Relaxed structures: P6/mmm CoSn(0001) on Fm-3m ScSe(100)

3 cells of CoSn(0001) on 5 of ScSe(100), with [11-20] along [001]; the film is strained by +4.3% and +0.3% in the plane and −1.1% along its normal. The learned potential PET-MAD placed the film on the substrate, for up to three pairs of terminations. DFT then relaxed up to 6 Å on each side of the interface, with the rest of the substrate held and the rest of the film rigid, and the same atoms of each slab alone.

The interface (27 Co, 25 Sc, 25 Se and 27 Sn atoms), relaxed in r2SCAN+rVV10:
104
Lattice="3.8564 3.8564 0 -11.5693 7.7129 0 0 0 38.4" pbc="T T F"
Se -1.93 1.918 7.34
Se -5.786 5.774 7.34
Se -1.93 5.774 7.34
Se -9.643 9.631 7.34
Se -5.786 9.631 7.34
Sc -3.858 3.847 7.697
Sc -0.002 3.846 7.697
Sc -7.715 7.703 7.697
Sc -3.858 7.703 7.697
Sc -7.715 11.559 7.697
Sc -1.929 1.918 10.123
Sc -5.785 5.774 10.123
Sc -1.929 5.774 10.123
Sc -9.642 9.631 10.123
Sc -5.785 9.631 10.123
Se -3.859 3.847 10.264
Se -0.003 3.847 10.264
Se -7.715 7.703 10.264
Se -3.859 7.703 10.264
Se -7.716 11.56 10.264
Sc 0 0 12.913
Se -1.928 1.928 12.913
Se 1.928 1.928 12.913
Sc -3.856 3.856 12.913
Sc 0 3.856 12.913
Se -5.785 5.785 12.913
Se -1.928 5.785 12.913
Sc -7.713 7.713 12.913
Sc -3.856 7.713 12.913
Se -5.785 9.641 12.913
Sc -1.953 5.757 15.476
Sc -1.913 1.939 15.616
Se -3.886 3.825 15.629
Sc -5.77 5.799 15.617
Se 0.006 0.006 15.731
Se 0.024 3.849 15.677
Se -7.704 7.716 15.731
Se -3.86 7.734 15.677
Sc -9.619 9.625 15.759
Sc -5.797 9.66 15.759
Se -2.047 5.661 18.026
Se -1.987 1.934 18.295
Se -5.775 5.721 18.295
Sc 0.042 0.077 18.62
Se 1.974 1.982 18.562
Sc -7.633 7.749 18.619
Se -5.728 9.681 18.562
Sc -4.045 3.664 18.758
Sc -0.08 3.862 18.77
Sc -3.847 7.627 18.768
Co 0.741 1.988 20.643
Co -10.001 7.136 20.629
Co -5.717 8.447 20.643
Co -8.283 9.273 20.63
Co -1.863 2.692 20.652
Co -5.013 5.844 20.652
Co -4.411 3.294 20.91
Co 0.088 4.656 20.899
Sn -2.436 5.271 20.888
Co -3.049 7.795 20.897
Sn 2.668 4.038 21.36
Sn -7.523 6.518 21.36
Sn -9.708 8.666 22.747
Sn -6.751 9.566 22.747
Sn -0.328 3.087 22.78
Sn -4.617 7.377 22.779
Sn -3.216 2.292 22.884
Sn -5.413 4.489 22.884
Sn 2.705 3.971 24.59
Sn -7.589 6.553 24.59
Co 0.761 2.03 24.837
Co 0.127 4.619 24.837
Co -10.16 7.191 24.83
Co -3.086 7.831 24.837
Co -5.674 8.466 24.836
Co -8.227 9.114 24.83
Co -1.773 2.749 24.886
Co -4.347 3.358 24.873
Sn -2.417 5.288 24.851
Co -4.954 5.932 24.885
Sn -3.272 2.265 26.9
Sn -0.297 3.148 26.898
Sn -5.438 4.434 26.898
Sn -4.558 7.407 26.9
Sn -9.7 8.693 26.9
Sn -6.724 9.576 26.898
Co 0.783 2.062 28.961
Co -1.786 2.707 28.952
Co -4.359 3.348 28.961
Sn 2.71 3.991 28.982
Co 0.138 4.635 28.954
Sn -2.432 5.276 28.982
Co -5.004 5.921 28.954
Sn -7.574 6.561 28.982
Co -10.146 7.206 28.954
Co -3.072 7.849 28.952
Co -5.644 8.489 28.961
Co -8.213 9.135 28.952
Sn -3.268 2.263 31.061
Sn -0.302 3.151 31.061
Sn -5.444 4.437 31.061
Sn -4.554 7.405 31.061
Sn -9.696 8.69 31.061
Sn -6.729 9.579 31.061

The strained slab of P6/mmm CoSn(0001) alone (27 Co and 27 Sn atoms), relaxed in r2SCAN+rVV10:
54
Lattice="3.8564 3.8564 0 -11.5693 7.7129 0 0 0 24" pbc="T T F"
Sn 2.706 3.992 6.689
Sn -2.435 5.277 6.689
Sn -7.577 6.563 6.689
Co 0.785 2.057 6.972
Co -1.789 2.706 6.987
Co -4.357 3.343 6.972
Co 0.134 4.629 6.986
Co -5.007 5.915 6.986
Co -10.149 7.2 6.986
Co -3.074 7.848 6.987
Co -5.643 8.485 6.972
Co -8.216 9.134 6.987
Sn -3.272 2.257 8.964
Sn -0.304 3.144 8.964
Sn -5.446 4.43 8.964
Sn -4.557 7.399 8.964
Sn -9.699 8.684 8.964
Sn -6.731 9.572 8.964
Co 0.783 2.058 11.031
Co -1.788 2.701 11.035
Co -4.359 3.344 11.031
Sn 2.711 3.986 11.011
Co 0.141 4.63 11.034
Sn -2.431 5.272 11.011
Co -5.001 5.915 11.034
Sn -7.572 6.557 11.011
Co -10.143 7.201 11.034
Co -3.074 7.843 11.035
Co -5.644 8.486 11.031
Co -8.216 9.128 11.035
Sn -3.276 2.26 13.099
Sn -0.3 3.143 13.097
Sn -5.441 4.428 13.097
Sn -4.561 7.402 13.099
Sn -9.703 8.687 13.099
Sn -6.727 9.57 13.097
Co 0.78 2.057 15.16
Co -1.789 2.702 15.15
Co -4.362 3.342 15.16
Sn 2.707 3.985 15.181
Co 0.135 4.63 15.153
Sn -2.435 5.271 15.181
Co -5.007 5.915 15.153
Sn -7.577 6.556 15.181
Co -10.149 7.201 15.153
Co -3.075 7.844 15.15
Co -5.647 8.484 15.16
Co -8.217 9.13 15.15
Sn -3.272 2.258 17.26
Sn -0.305 3.146 17.261
Sn -5.447 4.431 17.261
Sn -4.557 7.4 17.26
Sn -9.699 8.685 17.26
Sn -6.732 9.573 17.261

The interface (27 Co, 25 Sc, 25 Se and 27 Sn atoms), relaxed in r2SCAN+rVV10:
104
Lattice="3.8564 3.8564 0 -11.5693 7.7129 0 0 0 38.4" pbc="T T F"
Se -1.93 1.918 6.965
Se -5.786 5.774 6.965
Se -1.93 5.774 6.965
Se -9.643 9.631 6.965
Se -5.786 9.631 6.965
Sc -3.858 3.847 7.321
Sc -0.002 3.846 7.321
Sc -7.715 7.703 7.321
Sc -3.858 7.703 7.321
Sc -7.715 11.559 7.321
Sc -1.929 1.918 9.748
Sc -5.785 5.774 9.748
Sc -1.929 5.774 9.748
Sc -9.642 9.631 9.748
Sc -5.785 9.631 9.748
Se -3.859 3.847 9.888
Se -0.003 3.847 9.888
Se -7.715 7.703 9.888
Se -3.859 7.703 9.888
Se -7.716 11.56 9.888
Sc 0 0 12.538
Se -1.928 1.928 12.538
Se 1.928 1.928 12.538
Sc -3.856 3.856 12.538
Sc 0 3.856 12.538
Se -5.785 5.785 12.538
Se -1.928 5.785 12.538
Sc -7.713 7.713 12.538
Sc -3.856 7.713 12.538
Se -5.785 9.641 12.538
Sc -5.834 5.739 15.237
Sc -1.928 5.77 15.212
Sc -5.799 9.645 15.206
Se 0.027 0.044 15.321
Sc -1.904 1.973 15.259
Se -3.869 3.853 15.314
Se 0.039 3.884 15.317
Se -7.717 7.705 15.312
Se -3.902 7.669 15.336
Sc -9.595 9.671 15.261
Se -5.809 9.623 17.841
Se -1.95 5.757 17.851
Se -1.887 2.067 17.96
Se -5.96 5.619 17.957
Se -9.495 9.696 17.968
Sc 0.074 0.152 18.2
Sc 0.143 3.914 18.189
Sc -3.928 3.885 18.355
Sc -7.692 7.655 18.359
Sc -4.079 7.497 18.503
Sn 0.32 1.247 20.991
Sn 1.182 4.239 20.991
Sn -3.746 5.716 20.994
Sn -0.778 6.616 21.008
Sn -8.881 6.991 21.002
Sn -5.915 7.877 20.989
Co -1.106 0.85 23.048
Sn -1.694 3.51 23.031
Sn -6.801 4.831 23.038
Sn -8.121 9.936 23.027
Co 0.788 2.813 23.051
Co -4.196 4.206 23.092
Co 0.253 5.462 23.062
Co -2.293 6.144 23.056
Co -4.921 6.71 23.071
Co -7.428 7.43 23.089
Co -10.022 8.033 23.061
Co -5.493 9.335 23.053
Sn 0.41 1.358 25.109
Sn 1.296 4.328 25.109
Sn -3.787 5.68 25.121
Sn -0.821 6.548 25.115
Sn -8.942 6.952 25.114
Sn -5.954 7.843 25.119
Co -1.037 0.953 27.183
Co 0.888 2.882 27.183
Sn -1.683 3.525 27.183
Co -4.254 4.167 27.183
Sn -6.825 4.81 27.183
Co 0.248 5.452 27.183
Co -2.323 6.095 27.183
Co -4.894 6.737 27.183
Co -7.464 7.381 27.183
Co -10.035 8.023 27.183
Co -5.54 9.309 27.183
Sn -8.11 9.952 27.183
Sn 1.334 4.366 29.249
Sn -3.808 5.651 29.249
Sn -8.949 6.937 29.249
Sn 0.448 1.398 29.251
Sn -0.838 6.54 29.251
Sn -5.98 7.825 29.251
Co -1.04 0.951 31.23
Co 0.886 2.883 31.231
Co -4.256 4.169 31.231
Co 0.247 5.446 31.242
Co -2.325 6.093 31.23
Co -4.895 6.731 31.242
Co -7.467 7.378 31.23
Co -10.037 8.017 31.242
Co -5.541 9.311 31.231
Sn -1.686 3.52 31.488
Sn -6.828 4.805 31.488
Sn -8.113 9.947 31.488

The strained slab of P6/mmm CoSn(0001) alone (27 Co and 27 Sn atoms), relaxed in r2SCAN+rVV10:
54
Lattice="3.8564 3.8564 0 -11.5693 7.7129 0 0 0 24" pbc="T T F"
Sn 0.447 1.393 6.729
Sn 1.328 4.369 6.729
Sn -3.813 5.655 6.729
Sn -0.838 6.535 6.729
Sn -8.955 6.94 6.729
Sn -5.98 7.821 6.729
Co -1.04 0.952 8.838
Co 0.887 2.881 8.838
Sn -1.683 3.523 8.787
Co -4.255 4.167 8.838
Sn -6.825 4.809 8.787
Co 0.245 5.452 8.837
Co -2.326 6.094 8.838
Co -4.897 6.738 8.837
Co -7.468 7.38 8.838
Co -10.039 8.023 8.837
Co -5.54 9.308 8.838
Sn -8.111 9.951 8.787
Sn 0.446 1.394 10.89
Sn 1.33 4.367 10.89
Sn -3.812 5.653 10.89
Sn -0.84 6.536 10.89
Sn -8.954 6.938 10.89
Sn -5.981 7.822 10.89
Co -1.04 0.953 12.955
Co 0.885 2.881 12.955
Sn -1.685 3.524 12.955
Co -4.257 4.167 12.955
Sn -6.827 4.809 12.955
Co 0.246 5.451 12.955
Co -2.325 6.094 12.955
Co -4.896 6.736 12.955
Co -7.467 7.38 12.955
Co -10.038 8.022 12.955
Co -5.542 9.308 12.955
Sn -8.113 9.951 12.955
Sn 0.445 1.397 15.023
Sn 1.331 4.365 15.021
Sn -3.81 5.651 15.021
Sn -0.84 6.539 15.023
Sn -8.952 6.936 15.021
Sn -5.982 7.824 15.023
Co -1.042 0.95 17.002
Co 0.883 2.883 17.003
Co -4.258 4.168 17.003
Co 0.244 5.445 17.014
Co -2.328 6.092 17.002
Co -4.898 6.73 17.014
Co -7.47 7.377 17.002
Co -10.04 8.016 17.014
Co -5.544 9.31 17.003
Sn -1.689 3.519 17.26
Sn -6.831 4.804 17.26
Sn -8.116 9.946 17.26
